Relaxed structures from a DFT study of Co on B's site in BAs (F-43m)

They can include metastable forms and reference structures, such as a clean host or a free molecule. Learned potentials proposed many of the starting structures, and made any amorphous part.

A periodic cell (As128B127Co, net moment 2 μB), relaxed in HSE06:
256
Lattice="-9.5425 9.5425 9.5425 9.5425 -9.5425 9.5425 9.5425 9.5425 -9.5425" pbc="T T T"
B 4.769 4.769 -4.77
B 7.154 7.154 -4.774
As 3.577 3.577 -3.574
As 8.35 3.572 -3.574
As 13.113 3.583 -3.582
As 5.963 5.963 -3.578
As 10.732 5.967 -3.584
As 3.572 8.35 -3.573
As 8.349 8.35 -3.585
As 5.966 10.732 -3.584
As 3.583 13.113 -3.582
B 4.779 2.388 -2.385
B 9.542 2.383 -2.383
B 14.302 2.394 -2.386
B 2.388 4.779 -2.385
B 7.161 4.773 -2.386
B 11.922 4.777 -2.388
B 4.773 7.161 -2.386
B 9.542 7.159 -2.39
B 2.383 9.543 -2.382
B 7.159 9.542 -2.39
B 4.777 11.922 -2.388
B 2.394 14.302 -2.386
As 3.592 1.198 -1.19
As 8.351 1.192 -1.191
As 13.115 1.195 -1.193
As 1.198 3.592 -1.189
As 5.971 3.585 -1.192
As 10.733 3.581 -1.194
As 3.585 5.971 -1.192
As 8.352 5.968 -1.194
As 1.192 8.351 -1.191
As 5.968 8.352 -1.194
As 3.581 10.733 -1.194
As 1.195 13.115 -1.193
B 4.781 0 0
B 9.542 0 0
B 14.304 0 0
B 2.448 2.448 0.001
B 7.161 2.389 0
B 11.924 2.389 0
B 0 4.781 0
B 4.799 4.799 -0.001
B 9.542 4.775 0
B 2.389 7.161 0
B 7.167 7.167 0
B 0 9.542 0
B 4.775 9.542 0
B 2.389 11.924 0
B 0 14.304 0
Co -0.001 19.083 0
As 8.351 -1.193 1.191
As 5.97 1.195 1.193
As 10.734 1.192 1.191
As 15.494 1.197 1.189
As 1.317 1.319 1.249
As 3.621 3.622 1.193
As 8.352 3.582 1.194
As 13.114 3.585 1.192
As 1.195 5.97 1.193
As 5.981 5.981 1.195
As 10.733 5.968 1.194
As -1.193 8.351 1.191
As 3.582 8.352 1.194
As 8.354 8.354 1.195
As 1.192 10.734 1.191
As 5.968 10.733 1.194
As 3.585 13.114 1.192
As 1.197 15.494 1.189
B 9.542 -2.383 2.383
B 2.415 0.005 2.393
B 7.16 0 2.385
B 11.925 -0.001 2.385
B 16.666 -0.007 2.397
B 0.004 2.416 2.394
B 4.782 2.394 2.386
B 9.542 2.383 2.383
B 14.306 2.388 2.385
B 2.394 4.783 2.386
B 7.162 4.777 2.388
B 11.924 4.773 2.387
B 0 7.16 2.385
B 4.777 7.162 2.388
B 9.543 7.159 2.39
B -2.383 9.543 2.383
B 2.383 9.542 2.383
B 7.159 9.543 2.39
B -0.001 11.925 2.385
B 4.773 11.924 2.387
B 2.388 14.306 2.384
B -0.007 16.667 2.396
As 8.35 -3.573 3.574
As 13.113 -3.584 3.582
As 1.187 -1.188 3.561
As 5.968 -1.192 3.578
As 10.734 -1.193 3.578
As 15.482 -1.197 3.591
As -1.188 1.187 3.561
As 3.6 1.197 3.589
As 8.351 1.192 3.578
As 13.117 1.192 3.578
As 1.197 3.601 3.589
As 5.972 3.583 3.582
As 10.735 3.573 3.574
As -1.192 5.968 3.578
As 3.583 5.972 3.582
As 8.353 5.967 3.584
As -3.573 8.35 3.574
As 1.192 8.351 3.578
As 5.967 8.353 3.584
As -1.193 10.734 3.578
As 3.573 10.735 3.574
As -3.584 13.113 3.582
As 1.192 13.117 3.578
As -1.197 15.483 3.591
B 4.769 -4.769 4.77
B 9.542 -4.758 4.764
B 2.381 -2.381 4.761
B 7.158 -2.383 4.77
B 11.925 -2.384 4.772
B 0 0 4.762
B 4.783 0 4.778
B 9.542 0 4.771
B 14.3 -0.001 4.779
B -2.382 2.381 4.761
B 2.387 2.387 4.768
B 7.159 2.384 4.772
B 11.927 2.383 4.77
B -4.769 4.769 4.77
B 0 4.783 4.778
B 4.773 4.773 4.773
B 9.543 4.759 4.764
B -2.383 7.158 4.77
B 2.384 7.16 4.772
B 7.161 7.161 4.782
B -4.758 9.542 4.763
B 0 9.542 4.771
B 4.759 9.543 4.764
B -2.384 11.925 4.772
B 2.383 11.927 4.77
B -0.001 14.3 4.779
As 8.345 -5.941 5.952
As 5.959 -3.571 5.961
As 10.734 -3.574 5.964
As 3.575 -1.19 5.958
As 8.35 -1.191 5.964
As 1.192 1.192 5.957
As 5.969 1.193 5.968
As 10.735 1.191 5.965
As -1.19 3.575 5.958
As 3.579 3.579 5.964
As 8.35 3.574 5.965
As 10.74 5.941 5.953
As -3.571 5.959 5.961
As 1.193 5.969 5.968
As 5.965 5.965 5.969
As -5.94 8.345 5.952
As -1.191 8.35 5.964
As 3.574 8.35 5.965
As 8.355 8.355 5.982
As -3.574 10.734 5.964
As 1.191 10.735 5.965
As 5.942 10.74 5.954
B 9.537 -7.125 7.147
B 9.548 7.126 7.148
B -7.124 9.536 7.146
B 7.127 9.548 7.149
B 7.148 -4.76 7.157
B 4.765 -2.38 7.154
B 9.542 -2.383 7.157
B 2.383 0.001 7.152
B 7.159 0 7.159
B 0 2.383 7.152
B 4.769 2.382 7.156
B 9.543 2.383 7.157
B -2.38 4.765 7.154
B 2.381 4.769 7.156
B 7.154 4.764 7.158
B -4.76 7.148 7.156
B 0 7.159 7.16
B 4.764 7.154 7.158
B -2.383 9.542 7.157
B 2.383 9.543 7.158
As 8.226 -8.222 8.292
As 5.921 -5.921 8.349
As 3.561 -3.562 8.348
As 8.347 -3.572 8.349
As 1.188 -1.188 8.347
As 5.961 -1.191 8.349
As -1.188 1.188 8.347
As 3.574 1.19 8.348
As -3.562 3.561 8.348
As 1.19 3.574 8.348
As -5.921 5.921 8.349
As -1.191 5.961 8.349
As -8.222 8.226 8.291
As -3.572 8.347 8.349
As 8.35 1.192 8.351
As 5.958 3.571 8.35
As 3.571 5.958 8.35
As 8.345 5.952 8.354
As 1.191 8.35 8.351
As 5.952 8.344 8.354
B 7.094 -7.094 9.541
B 4.743 -4.743 9.543
B 2.375 -2.376 9.543
B 7.153 -2.382 9.542
B 0 0 9.543
B 4.767 0 9.543
B -2.376 2.375 9.543
B 2.375 2.375 9.543
B 7.153 2.382 9.543
B -4.743 4.743 9.543
B 4.743 4.743 9.542
B 0 4.768 9.543
B -7.094 7.094 9.54
B 7.094 7.094 9.546
B -2.382 7.154 9.542
B 2.382 7.154 9.543
As 8.344 -5.951 10.731
As 5.957 -3.571 10.735
As 3.574 -1.19 10.737
As 1.188 1.188 10.738
As 5.961 1.19 10.736
As -1.191 3.574 10.737
As 3.561 3.561 10.737
As 8.347 3.572 10.736
As 5.92 5.92 10.736
As -3.571 5.958 10.735
As 1.19 5.961 10.736
As -5.951 8.344 10.731
As 3.572 8.347 10.736
As 8.223 8.224 10.796
B 7.154 -4.764 11.927
B 4.769 -2.382 11.929
B 2.383 -0.001 11.933
B -0.001 2.383 11.933
B 4.765 2.38 11.931
B -2.382 4.769 11.929
B 2.38 4.765 11.931
B 7.148 4.759 11.929
B 4.759 7.148 11.929
B -4.764 7.154 11.927
As 5.965 -5.965 13.116
As 3.579 -3.58 13.121
As 1.193 -1.193 13.128
As -1.193 1.193 13.128
As 3.576 1.189 13.127
As -3.58 3.579 13.121
As 1.189 3.576 13.127
As -5.965 5.965 13.116
B 2.388 -2.388 14.317
B 0 0 14.323
B -2.388 2.388 14.317
B 2.381 2.381 14.324
As 1.188 1.187 15.524

A periodic cell (As128B127Co, charge -1, net moment 3 μB), relaxed in HSE06:
256
Lattice="-9.5425 9.5425 9.5425 9.5425 -9.5425 9.5425 9.5425 9.5425 -9.5425" pbc="T T T"
As 8.245 8.245 -8.245
B 9.526 7.118 -7.118
B 7.118 9.526 -7.118
As 8.349 5.935 -5.935
As 5.935 8.35 -5.935
B 4.767 4.767 -4.768
B 9.538 4.752 -4.752
B 7.151 7.151 -4.764
B 4.751 9.538 -4.752
As 3.574 3.575 -3.575
As 8.349 3.567 -3.567
As 13.115 3.582 -3.582
As 5.96 5.961 -3.573
As 10.733 5.963 -3.578
As 3.567 8.349 -3.567
As 8.348 8.349 -3.579
As 5.963 10.733 -3.578
As 3.582 13.115 -3.582
B 4.77 2.382 -2.382
B 9.541 2.379 -2.379
B 14.306 2.391 -2.391
B 2.381 4.77 -2.382
B 7.156 4.768 -2.382
B 11.924 4.774 -2.386
B 4.768 7.157 -2.382
B 9.541 7.157 -2.386
B 2.379 9.542 -2.379
B 7.157 9.541 -2.386
B 4.774 11.924 -2.386
B 2.391 14.306 -2.391
As 3.575 1.19 -1.19
As 8.349 1.19 -1.19
As 13.121 1.194 -1.194
As 1.19 3.575 -1.19
As 5.964 3.579 -1.19
As 10.735 3.578 -1.192
As 3.579 5.964 -1.19
As 8.35 5.965 -1.192
As 1.19 8.349 -1.19
As 5.965 8.35 -1.192
As 3.578 10.735 -1.192
As 1.194 13.121 -1.194
Co 0 0 0
B 4.772 0 0
B 9.542 0 0
B 14.313 0 0
B 2.424 2.424 0.016
B 7.157 2.385 0.001
B 11.928 2.385 -0.001
B 0 4.772 0
B 4.791 4.791 0.004
B 9.542 4.771 0
B 2.385 7.157 0.001
B 7.163 7.164 0.001
B 0 9.542 0
B 4.771 9.542 0
B 2.385 11.928 -0.001
B 0 14.313 0
As 3.575 -1.19 1.19
As 8.349 -1.19 1.19
As 13.121 -1.194 1.194
As 5.963 1.194 1.194
As 10.736 1.19 1.19
As 15.51 1.19 1.19
As -1.19 3.575 1.19
As 3.607 3.607 1.193
As 8.35 3.578 1.192
As 13.12 3.579 1.19
As 1.194 5.964 1.194
As 5.975 5.976 1.193
As 10.735 5.965 1.192
As -1.19 8.349 1.19
As 3.578 8.35 1.192
As 8.352 8.353 1.193
As 1.19 10.736 1.19
As 5.965 10.735 1.192
As -1.194 13.121 1.194
As 3.579 13.121 1.19
As 1.19 15.51 1.19
As 1.297 1.297 1.297
B 4.77 -2.382 2.382
B 9.541 -2.379 2.379
B 14.306 -2.391 2.391
B 2.424 0.016 2.424
B 7.157 0.001 2.385
B 11.928 -0.001 2.385
B 0.016 2.424 2.424
B 4.778 2.391 2.391
B 9.543 2.379 2.379
B 14.315 2.382 2.382
B -2.382 4.77 2.382
B 2.391 4.778 2.391
B 7.16 4.774 2.386
B 11.928 4.768 2.382
B 0.001 7.157 2.385
B 4.774 7.161 2.386
B 9.543 7.157 2.385
B -2.379 9.542 2.379
B 2.379 9.543 2.379
B 7.157 9.544 2.385
B -0.001 11.928 2.385
B 4.768 11.928 2.382
B -2.391 14.307 2.391
B 2.381 14.315 2.382
As 3.574 -3.575 3.574
As 8.349 -3.567 3.567
As 13.115 -3.582 3.582
As 1.19 -1.19 3.575
As 5.964 -1.19 3.579
As 10.735 -1.192 3.578
As -1.19 1.19 3.575
As 3.607 1.193 3.607
As 8.35 1.192 3.578
As 13.12 1.19 3.579
As -3.575 3.575 3.574
As 1.193 3.607 3.607
As 5.969 3.582 3.582
As 10.735 3.567 3.567
As -1.191 5.964 3.579
As 3.582 5.97 3.582
As 8.352 5.963 3.578
As -3.567 8.349 3.567
As 1.192 8.35 3.578
As 5.963 8.352 3.578
As -1.193 10.735 3.578
As 3.567 10.736 3.567
As -3.582 13.115 3.582
As 1.19 13.121 3.579
B 4.767 -4.767 4.767
B 9.538 -4.752 4.752
B 2.381 -2.382 4.77
B 7.156 -2.382 4.768
B 11.924 -2.386 4.774
B 0 0 4.772
B 4.791 0.004 4.791
B 9.542 0 4.771
B -2.382 2.382 4.77
B 2.391 2.391 4.778
B 7.16 2.386 4.774
B 11.928 2.382 4.768
B -4.768 4.767 4.767
B 0.004 4.791 4.791
B 4.775 4.775 4.775
B 9.546 4.752 4.751
B -2.382 7.157 4.768
B 2.386 7.161 4.774
B 7.161 7.161 4.772
B -4.752 9.538 4.751
B 0 9.542 4.771
B 4.751 9.547 4.752
B -2.386 11.924 4.774
B 2.382 11.928 4.768
As 8.349 -5.935 5.935
As 10.735 5.935 5.935
As -5.935 8.349 5.935
As 5.935 10.735 5.935
As 5.96 -3.573 5.96
As 10.733 -3.578 5.963
As 3.579 -1.19 5.964
As 8.35 -1.192 5.965
As 1.194 1.194 5.963
As 5.976 1.193 5.976
As 10.735 1.192 5.965
As -1.19 3.579 5.964
As 3.582 3.582 5.969
As 8.352 3.578 5.963
As -3.573 5.961 5.96
As 1.193 5.976 5.976
As 5.968 5.968 5.968
As -1.193 8.35 5.965
As 3.578 8.352 5.963
As 8.352 8.352 5.968
As -3.578 10.733 5.963
As 1.192 10.735 5.965
B 9.526 -7.118 7.118
B 9.559 7.118 7.118
B -7.118 9.526 7.118
B 7.118 9.559 7.118
B 7.151 -4.764 7.151
B 4.768 -2.382 7.157
B 9.541 -2.386 7.157
B 2.385 0.001 7.157
B 7.163 0.001 7.164
B 0.001 2.385 7.157
B 4.774 2.386 7.161
B 9.543 2.386 7.157
B -2.382 4.768 7.156
B 2.386 4.774 7.161
B 7.161 4.773 7.161
B -4.764 7.151 7.151
B 0.001 7.164 7.163
B 4.772 7.161 7.161
B -2.386 9.541 7.157
B 2.385 9.544 7.157
As 8.245 -8.245 8.245
As -8.246 8.245 8.245
As 5.935 -5.935 8.349
As 3.567 -3.567 8.349
As 8.348 -3.579 8.349
As 1.19 -1.19 8.349
As -1.19 1.19 8.349
As -3.567 3.567 8.349
As -5.935 5.935 8.349
As -3.579 8.349 8.348
As 5.965 -1.192 8.35
As 3.578 1.192 8.35
As 8.352 1.193 8.353
As 1.192 3.578 8.35
As 5.963 3.578 8.352
As -1.192 5.965 8.35
As 3.578 5.963 8.352
As 8.352 5.968 8.352
As 1.193 8.353 8.353
As 5.968 8.352 8.352
B 7.118 -7.118 9.526
B 4.751 -4.752 9.538
B 2.379 -2.379 9.542
B 7.157 -2.386 9.541
B 0 0 9.542
B 4.771 0 9.542
B -2.379 2.379 9.542
B 2.379 2.379 9.543
B 7.157 2.386 9.544
B -4.752 4.752 9.538
B 0 4.771 9.542
B 4.751 4.752 9.546
B -7.118 7.118 9.526
B -2.386 7.157 9.541
B 2.385 7.157 9.544
B 7.118 7.118 9.559
As 5.963 -3.578 10.733
As 3.578 -1.192 10.735
As 1.19 1.19 10.736
As 5.964 1.192 10.735
As -1.193 3.578 10.735
As 3.567 3.567 10.735
As 5.935 5.935 10.735
As -3.578 5.963 10.733
As 1.192 5.965 10.735
B 4.774 -2.386 11.924
B 2.385 -0.001 11.928
B -0.001 2.385 11.928
B 4.768 2.382 11.928
B -2.386 4.774 11.924
B 2.382 4.768 11.928
As 3.582 -3.582 13.115
As 1.194 -1.194 13.121
As -1.194 1.194 13.121
As 3.579 1.19 13.12
As -3.582 3.582 13.115
As 1.19 3.579 13.12
B 2.391 -2.391 14.306
B 0 0 14.313
B -2.391 2.391 14.306
B 2.381 2.382 14.315
As 1.19 1.19 15.51

A periodic cell (As128B127Co, net moment 2 μB), relaxed in DD-r2SCAN (10.7% exact exchange):
256
Lattice="-9.5466 9.5466 9.5466 9.5466 -9.5466 9.5466 9.5466 9.5466 -9.5466" pbc="T T T"
Co 9.546 9.545 -9.546
B 4.771 4.771 -4.771
B 7.157 7.158 -4.776
As 3.579 3.579 -3.575
As 8.353 3.575 -3.576
As 13.118 3.585 -3.583
As 5.965 5.966 -3.58
As 10.736 5.97 -3.586
As 3.574 8.353 -3.575
As 8.353 8.353 -3.587
As 5.969 10.737 -3.585
As 3.584 13.119 -3.583
B 4.781 2.389 -2.385
B 9.546 2.385 -2.384
B 14.308 2.395 -2.386
B 2.389 4.781 -2.385
B 7.163 4.775 -2.387
B 11.927 4.779 -2.389
B 4.775 7.164 -2.387
B 9.545 7.163 -2.391
B 2.384 9.547 -2.384
B 7.162 9.546 -2.391
B 4.779 11.928 -2.389
B 2.394 14.308 -2.386
As 3.593 1.199 -1.189
As 8.354 1.193 -1.192
As 13.12 1.196 -1.193
As 1.198 3.593 -1.189
As 5.973 3.586 -1.192
As 10.737 3.583 -1.194
As 3.586 5.974 -1.192
As 8.355 5.971 -1.195
As 1.192 8.355 -1.192
As 5.97 8.356 -1.194
As 3.583 10.737 -1.194
As 1.195 13.12 -1.193
B 4.782 0 0
B 9.546 0 0
B 14.31 0 0.001
B 2.446 2.447 0.003
B 7.164 2.39 0.001
B 11.929 2.39 0
B -0.001 4.783 0
B 4.8 4.8 0
B 9.546 4.777 0
B 2.389 7.164 0.001
B 7.169 7.17 0
B -0.001 9.547 0
B 4.776 9.547 0.001
B 2.389 11.929 0
B -0.001 14.31 0
As 8.354 -1.193 1.192
As 5.972 1.196 1.194
As 10.738 1.193 1.192
As 15.5 1.198 1.19
As 1.309 1.311 1.243
As 3.621 3.622 1.194
As 8.355 3.583 1.195
As 13.119 3.586 1.193
As 1.195 5.973 1.194
As 5.982 5.983 1.195
As 10.737 5.971 1.195
As -1.194 8.355 1.192
As 3.583 8.356 1.195
As 8.357 8.358 1.196
As 1.193 10.739 1.193
As 5.97 10.737 1.195
As 3.586 13.119 1.193
As 1.198 15.501 1.19
B 9.546 -2.385 2.384
B 2.415 0.005 2.393
B 7.163 0.001 2.386
B 11.93 -0.001 2.387
B 16.676 -0.006 2.395
B 0.005 2.416 2.393
B 4.784 2.395 2.387
B 9.546 2.385 2.385
B 14.312 2.389 2.386
B 2.394 4.785 2.387
B 7.165 4.779 2.389
B 11.929 4.775 2.388
B 0 7.163 2.387
B 4.779 7.166 2.39
B 9.547 7.163 2.392
B -2.385 9.547 2.384
B 2.384 9.547 2.385
B 7.162 9.547 2.392
B -0.001 11.93 2.387
B 4.775 11.929 2.388
B 2.389 14.312 2.386
B -0.007 16.677 2.394
As 8.353 -3.575 3.576
As 13.118 -3.585 3.584
As 1.187 -1.188 3.562
As 5.97 -1.192 3.58
As 10.738 -1.193 3.58
As 15.491 -1.198 3.591
As -1.189 1.188 3.562
As 3.6 1.198 3.59
As 8.354 1.193 3.58
As 13.122 1.192 3.58
As 1.197 3.601 3.59
As 5.974 3.585 3.584
As 10.739 3.575 3.577
As -1.193 5.971 3.58
As 3.584 5.974 3.584
As 8.356 5.97 3.586
As -3.575 8.353 3.576
As 1.193 8.355 3.58
As 5.969 8.357 3.586
As -1.194 10.738 3.58
As 3.574 10.74 3.577
As -3.585 13.119 3.584
As 1.192 13.123 3.58
As -1.198 15.491 3.59
B 4.771 -4.771 4.772
B 9.545 -4.762 4.767
B 2.382 -2.382 4.763
B 7.16 -2.384 4.773
B 11.93 -2.386 4.775
B -0.001 0 4.764
B 4.784 0 4.78
B 9.546 0 4.774
B 14.307 -0.001 4.781
B -2.383 2.382 4.763
B 2.388 2.389 4.77
B 7.162 2.386 4.775
B 11.932 2.384 4.773
B -4.772 4.771 4.772
B 0 4.785 4.78
B 4.775 4.776 4.775
B 9.547 4.762 4.767
B -2.385 7.161 4.773
B 2.385 7.163 4.775
B 7.164 7.164 4.785
B -4.762 9.546 4.767
B -0.001 9.547 4.774
B 4.761 9.547 4.768
B -2.386 11.931 4.775
B 2.383 11.932 4.773
B -0.001 14.308 4.78
As 8.348 -5.945 5.957
As 5.961 -3.572 5.964
As 10.738 -3.576 5.967
As 3.576 -1.19 5.961
As 8.353 -1.192 5.967
As 1.192 1.193 5.96
As 5.971 1.193 5.971
As 10.739 1.192 5.967
As -1.191 3.577 5.961
As 3.58 3.581 5.967
As 8.354 3.576 5.968
As 10.744 5.945 5.957
As -3.573 5.962 5.964
As 1.193 5.972 5.971
As 5.967 5.968 5.972
As -5.945 8.349 5.957
As -1.192 8.353 5.967
As 3.576 8.354 5.968
As 8.358 8.359 5.985
As -3.577 10.739 5.967
As 1.191 10.74 5.967
As 5.945 10.744 5.958
B 9.54 -7.13 7.153
B 7.151 -4.762 7.16
B 4.767 -2.381 7.158
B 9.545 -2.384 7.161
B 2.383 0.001 7.156
B 7.161 0 7.163
B 0 2.384 7.156
B 4.771 2.383 7.159
B 9.547 2.384 7.161
B -2.382 4.767 7.158
B 2.382 4.771 7.159
B 7.157 4.766 7.162
B 9.552 7.131 7.154
B -4.762 7.152 7.16
B -0.001 7.162 7.163
B 4.765 7.158 7.162
B -7.13 9.541 7.153
B -2.384 9.546 7.161
B 2.383 9.547 7.161
B 7.131 9.552 7.154
As 8.237 -8.235 8.304
As -8.236 8.237 8.303
As 5.925 -5.925 8.353
As 3.563 -3.564 8.352
As 8.35 -3.574 8.353
As 1.188 -1.189 8.351
As 5.963 -1.191 8.353
As -1.19 1.189 8.351
As 3.575 1.191 8.352
As 8.353 1.192 8.355
As -3.564 3.563 8.352
As 1.19 3.576 8.352
As 5.96 3.573 8.354
As -5.926 5.925 8.353
As -1.191 5.963 8.353
As 3.572 5.96 8.354
As 8.348 5.954 8.358
As 5.954 8.348 8.358
As -3.574 8.35 8.353
As 1.192 8.353 8.355
B 7.099 -7.1 9.544
B 4.746 -4.746 9.547
B 2.376 -2.377 9.547
B 7.156 -2.383 9.547
B -0.001 0 9.547
B 4.769 0 9.547
B -2.378 2.377 9.547
B 2.376 2.377 9.547
B 7.156 2.383 9.547
B -4.747 4.746 9.547
B 4.746 4.746 9.547
B -0.001 4.77 9.547
B -7.1 7.099 9.544
B -2.383 7.157 9.547
B 2.382 7.157 9.547
B 7.099 7.099 9.551
As 8.347 -5.953 10.736
As 5.96 -3.573 10.74
As 3.575 -1.191 10.742
As 1.188 1.189 10.743
As 5.963 1.191 10.741
As -1.192 3.576 10.742
As 3.563 3.563 10.742
As 8.35 3.574 10.741
As 5.924 5.925 10.741
As -3.573 5.96 10.74
As 1.19 5.963 10.741
As -5.954 8.348 10.736
As 3.573 8.35 10.741
As 8.235 8.237 10.791
B 7.157 -4.766 11.932
B 4.771 -2.383 11.935
B 2.383 -0.001 11.938
B -0.001 2.384 11.938
B 4.767 2.381 11.936
B -2.383 4.771 11.935
B 2.381 4.767 11.936
B 7.151 4.762 11.934
B -4.766 7.157 11.932
B 4.761 7.152 11.934
As 5.967 -5.968 13.122
As 3.58 -3.581 13.127
As 1.192 -1.193 13.134
As -1.194 1.193 13.134
As 3.576 1.19 13.133
As -3.581 3.581 13.127
As 1.189 3.577 13.133
As -5.968 5.968 13.122
B 2.388 -2.389 14.324
B 0 0 14.33
B -2.389 2.389 14.324
B 2.382 2.382 14.331
As 1.188 1.188 15.532
